Relaxed structures: P63/mmc Lu(10-10) on P63/mmc YCuO2(10-10)

2 cells of Lu(10-10) on 1 of YCuO2(10-10), with [1-210] along [1-210]; the film is strained by +3.9% and +0.5% in the plane and −1.4% along its normal. The learned potential PET-MAD placed the film on the substrate, for up to three pairs of terminations. DFT then relaxed up to 6 Å on each side of the interface, with the rest of the substrate held and the rest of the film rigid, and the same atoms of each slab alone.

The interface (Cu12Lu16O24Y12), relaxed in r2SCAN+rVV10:
64
Lattice="3.5188 0 0 0 11.3472 0 0 0 40.96" pbc="T T F"
O 0.004 1.032 6.508
Cu 0.005 2.835 6.541
O 3.514 4.636 6.511
Y 1.762 0.182 7.435
Y 1.755 5.492 7.436
O 3.517 6.703 8.407
O 0.005 10.316 8.408
Cu 0.002 8.51 8.5
O 1.761 1.027 9.469
Cu 1.76 2.837 9.46
O 1.759 4.646 9.47
Y 3.518 5.713 10.455
Y 0.001 11.309 10.455
O 1.759 6.698 11.475
Cu 1.759 8.51 11.475
O 1.759 10.323 11.475
O 0 1.024 12.49
Cu 0 2.837 12.49
O 0 4.649 12.49
Y 1.759 0 13.506
Y 1.759 5.674 13.506
O 0 6.698 14.522
Cu 0 8.51 14.522
O 0 10.323 14.522
O 1.759 1.024 15.538
Cu 1.759 2.837 15.538
O 1.759 4.649 15.538
Y 0 0 16.554
Y 0 5.674 16.554
O 1.759 6.698 17.569
Cu 1.759 8.51 17.569
O 1.759 10.323 17.569
Cu 3.487 2.822 18.449
O 3.488 4.598 18.538
O 3.484 1.048 18.559
Y 1.718 0.101 19.634
Y 1.723 5.586 19.565
O 3.477 6.774 20.237
Cu 3.445 8.567 20.192
O 3.47 10.343 20.471
O 1.689 0.674 21.819
O 1.7 5.26 21.821
Cu 1.675 8.734 21.937
Y 3.451 6.374 22.469
Y 3.441 11.186 22.691
Cu 1.68 4.484 23.696
O 3.364 7.185 24.644
O 3.361 9.915 24.619
Lu 1.6 8.519 24.783
Lu 1.51 2.52 25.355
Lu 3.341 5.438 25.86
Lu 3.307 11.199 26.249
Lu 3.275 8.245 28.131
Lu 3.257 2.678 28.223
Lu 1.523 5.502 29.007
Lu 1.518 10.998 29.118
Lu 1.506 2.557 31.118
Lu 1.506 8.23 31.118
Lu 3.267 5.396 32.09
Lu 3.267 11.069 32.09
Lu 3.269 2.558 33.966
Lu 3.269 8.231 33.966
Lu 1.504 5.393 34.896
Lu 1.504 11.067 34.896

The strained slab of P63/mmc Lu(10-10) alone (Lu16), relaxed in r2SCAN+rVV10:
16
Lattice="3.5188 0 0 0 11.3472 0 0 0 23.04" pbc="T T F"
Lu 0.047 2.828 6.609
Lu 0.047 8.502 6.609
Lu 1.807 5.665 7.605
Lu 1.807 11.339 7.605
Lu 1.807 2.829 9.458
Lu 1.807 8.502 9.458
Lu 0.048 5.666 10.488
Lu 0.048 11.34 10.488
Lu 0.046 2.831 12.504
Lu 0.046 8.504 12.504
Lu 1.807 5.67 13.475
Lu 1.807 11.344 13.475
Lu 1.809 2.832 15.351
Lu 1.809 8.506 15.351
Lu 0.044 5.667 16.281
Lu 0.044 11.341 16.281
